Relaxed structures from a DFT study of Hf(OEt)4 adsorbed on Si0.5Ge0.5(100)-(2×1), with one H on each dimer atom

They can include metastable forms and reference structures, such as a clean host or a free molecule. Learned potentials proposed many of the starting structures, and made any amorphous part.

A slab (C8Ge56H68HfO4Si56), relaxed in r2SCAN+rVV10 with the first 64 atoms held:
193
Lattice="15.6507 0 0 0 15.6507 0 0 0 35" pbc="T T F"
H 3.106 1.932 5.044
H 12.511 1.949 5.015
H 0.802 1.977 5.049
H 4.72 1.985 5.044
H 7.021 1.953 5.046
H 8.6 1.961 5.017
H 10.97 1.971 5.021
H 14.876 1.952 5.017
H 0.786 5.855 5
H 3.148 5.877 5.029
H 4.722 5.863 5.037
H 7.016 5.871 5.036
H 8.607 5.855 5.006
H 10.966 5.875 5.018
H 12.543 5.861 5.042
H 14.841 5.87 5.036
H 0.775 9.786 5.017
H 3.144 9.796 5.021
H 4.685 9.774 5.015
H 7.051 9.777 5.017
H 8.627 9.803 5.049
H 10.931 9.757 5.044
H 12.545 9.81 5.044
H 14.847 9.778 5.046
H 0.782 13.68 5.006
H 3.14 13.701 5.018
H 4.718 13.687 5.042
H 7.015 13.696 5.036
H 8.612 13.68 5
H 10.973 13.703 5.029
H 12.547 13.688 5.037
H 14.841 13.697 5.036
Si 1.956 1.956 5.959
Si 5.869 1.956 5.959
Ge 9.782 1.956 5.959
Ge 13.694 1.956 5.959
Ge 1.956 5.869 5.959
Si 5.869 5.869 5.959
Ge 9.782 5.869 5.959
Si 13.694 5.869 5.959
Ge 1.956 9.782 5.959
Ge 5.869 9.782 5.959
Si 9.782 9.782 5.959
Si 13.694 9.782 5.959
Ge 1.956 13.694 5.959
Si 5.869 13.694 5.959
Ge 9.782 13.694 5.959
Si 13.694 13.694 5.959
Ge 1.956 0 7.343
Si 5.869 0 7.343
Si 9.782 0 7.343
Si 13.694 0 7.343
Si 1.956 3.913 7.343
Ge 5.869 3.913 7.343
Ge 9.782 3.913 7.343
Ge 13.694 3.913 7.343
Si 1.956 7.825 7.343
Si 5.869 7.825 7.343
Ge 9.782 7.825 7.343
Si 13.694 7.825 7.343
Ge 1.956 11.738 7.343
Ge 5.869 11.738 7.343
Si 9.782 11.738 7.343
Ge 13.694 11.738 7.343
Ge 7.825 0.001 8.722
Ge 0.024 3.922 8.745
Si 11.744 3.931 8.723
Si 3.889 3.957 8.71
Ge 0 7.821 8.721
Si 3.918 7.769 8.669
Si 11.762 7.797 8.682
Ge 7.85 11.746 8.745
Si 3.919 11.757 8.709
Si 11.714 11.783 8.698
Si 3.938 15.632 8.694
Si 11.742 15.604 8.682
Ge 7.82 3.956 8.787
Ge 7.794 7.791 8.761
Ge 15.645 11.777 8.789
Ge 15.62 15.613 8.76
Ge 11.788 1.934 10.024
Ge 3.907 1.958 10.023
Ge 3.936 9.756 9.985
Ge 11.762 9.779 9.986
Si 15.628 1.947 10.053
Si 7.8 1.961 10.061
Si 3.947 5.881 10.122
Si 7.803 9.778 10.057
Si 15.628 9.78 10.06
Ge 3.95 13.693 10.148
Si 11.754 13.694 10.119
Si 7.79 5.882 10.233
Ge 11.75 5.882 10.154
Ge 15.643 5.879 10.229
Ge 7.815 13.704 10.227
Si 15.616 13.704 10.232
Ge 1.9 1.947 11.414
Si 5.87 1.939 11.363
Ge 9.774 1.958 11.365
Si 13.747 1.975 11.407
Ge 1.95 9.77 11.364
Si 5.874 9.79 11.358
Ge 9.775 9.755 11.364
Si 13.7 9.755 11.36
Ge 2.035 5.864 11.6
Si 5.842 5.895 11.582
Ge 9.759 5.905 11.633
Si 13.666 5.869 11.621
Ge 1.962 13.717 11.605
Si 5.861 13.696 11.646
Ge 9.84 13.701 11.62
Si 13.646 13.715 11.561
Si 13.684 0.099 12.83
Si 13.712 3.835 12.846
Si 5.883 7.946 12.824
Si 13.695 7.922 12.842
Si 5.851 11.624 12.841
Ge 13.665 11.639 12.848
Si 1.978 0.099 12.903
Si 5.872 0.113 12.851
Ge 5.83 3.815 12.862
Ge 9.804 3.816 12.935
Ge 1.957 7.917 12.94
Si 9.766 7.948 12.914
Ge 1.984 11.636 12.924
Ge 9.802 11.62 12.929
Ge 9.782 0.116 12.95
Ge 1.925 3.826 12.952
Ge 3.933 0.729 14.144
Si 7.772 0.706 14.119
Si 3.902 3.179 14.136
Si 11.811 3.235 14.096
Si 7.8 8.522 14.073
Ge 11.753 8.54 14.124
Si 15.598 8.512 14.104
Ge 3.977 8.585 14.145
Si 3.969 11.029 14.111
Ge 7.772 10.976 14.125
Si 11.757 10.985 14.137
Ge 15.629 10.962 14.145
Si 15.641 15.416 14.096
Ge 11.799 0.788 14.166
Ge 7.796 3.156 14.163
H 15.644 13.938 14.314
Ge 15.57 3.764 14.35
H 15.559 5.266 14.767
H 7.725 0.17 15.512
H 3.965 3.694 15.536
H 11.843 3.777 15.487
H 7.753 7.989 15.468
H 15.55 8 15.506
H 11.802 11.51 15.535
H 4.007 11.574 15.502
H 3.97 0.138 15.56
H 11.842 0.241 15.601
H 7.754 3.681 15.61
H 4.038 8.043 15.584
H 11.791 7.979 15.555
H 7.731 11.499 15.572
H 15.584 11.492 15.592
O 15.608 0.353 15.703
H 13.999 13.798 16.02
H 0.802 14.24 16.42
C 0.031 14.949 16.732
Hf 0.179 2.392 16.787
H 13.894 5.832 16.83
H 0.725 6.031 16.862
C 14.342 14.292 16.931
O 1.953 1.789 17.247
H 13.606 15.034 17.238
H 3.985 1.818 17.36
O 0.227 4.156 17.485
H 0.375 15.436 17.644
C 0.194 5.541 17.689
H 14.426 13.531 17.71
O 14.332 1.749 17.833
C 14.419 6.047 17.763
H 11.673 1.821 17.854
H 12.271 3.484 17.884
H 14.403 7.127 17.924
C 3.118 1.939 18.022
H 3.152 4.094 17.983
C 12.163 2.573 18.475
H 13.883 5.565 18.583
H 0.739 5.771 18.612
C 3.179 3.285 18.715
H 3.16 1.127 18.758
C 13.52 2.08 18.935
H 11.522 2.79 19.332
H 4.101 3.37 19.293
H 2.331 3.412 19.392
H 14.016 2.851 19.54
H 13.406 1.19 19.566

The free adsorbate (C8H20HfO4), relaxed in r2SCAN+rVV10:
33
C8H20HfO4
Hf 0.404 0.27 -0.528
C 1.336 -3.47 -0.957
C 1.302 -2.469 -2.096
O 0.889 -1.208 -1.656
H 1.667 -4.448 -1.31
H 2.02 -3.133 -0.176
H 0.342 -3.58 -0.518
H 2.295 -2.382 -2.552
H 0.615 -2.813 -2.88
C -0.227 0.087 3.209
C 1.165 -0.061 2.625
O 1.145 0.029 1.228
H -0.885 -0.696 2.827
H -0.654 1.053 2.936
H -0.199 0.015 4.298
H 1.595 -1.029 2.912
H 1.827 0.718 3.023
C 0.867 4.004 -0.119
C 1.302 3.286 -1.383
O 1.052 1.912 -1.302
H -0.203 3.865 0.047
H 1.405 3.61 0.745
H 1.067 5.075 -0.191
H 2.374 3.444 -1.556
H 0.771 3.696 -2.251
C -3.031 -1.459 -0.748
C -2.854 -0.007 -0.349
O -1.503 0.357 -0.335
H -2.611 -1.634 -1.74
H -2.519 -2.113 -0.039
H -4.088 -1.73 -0.765
H -3.392 0.645 -1.046
H -3.277 0.166 0.649
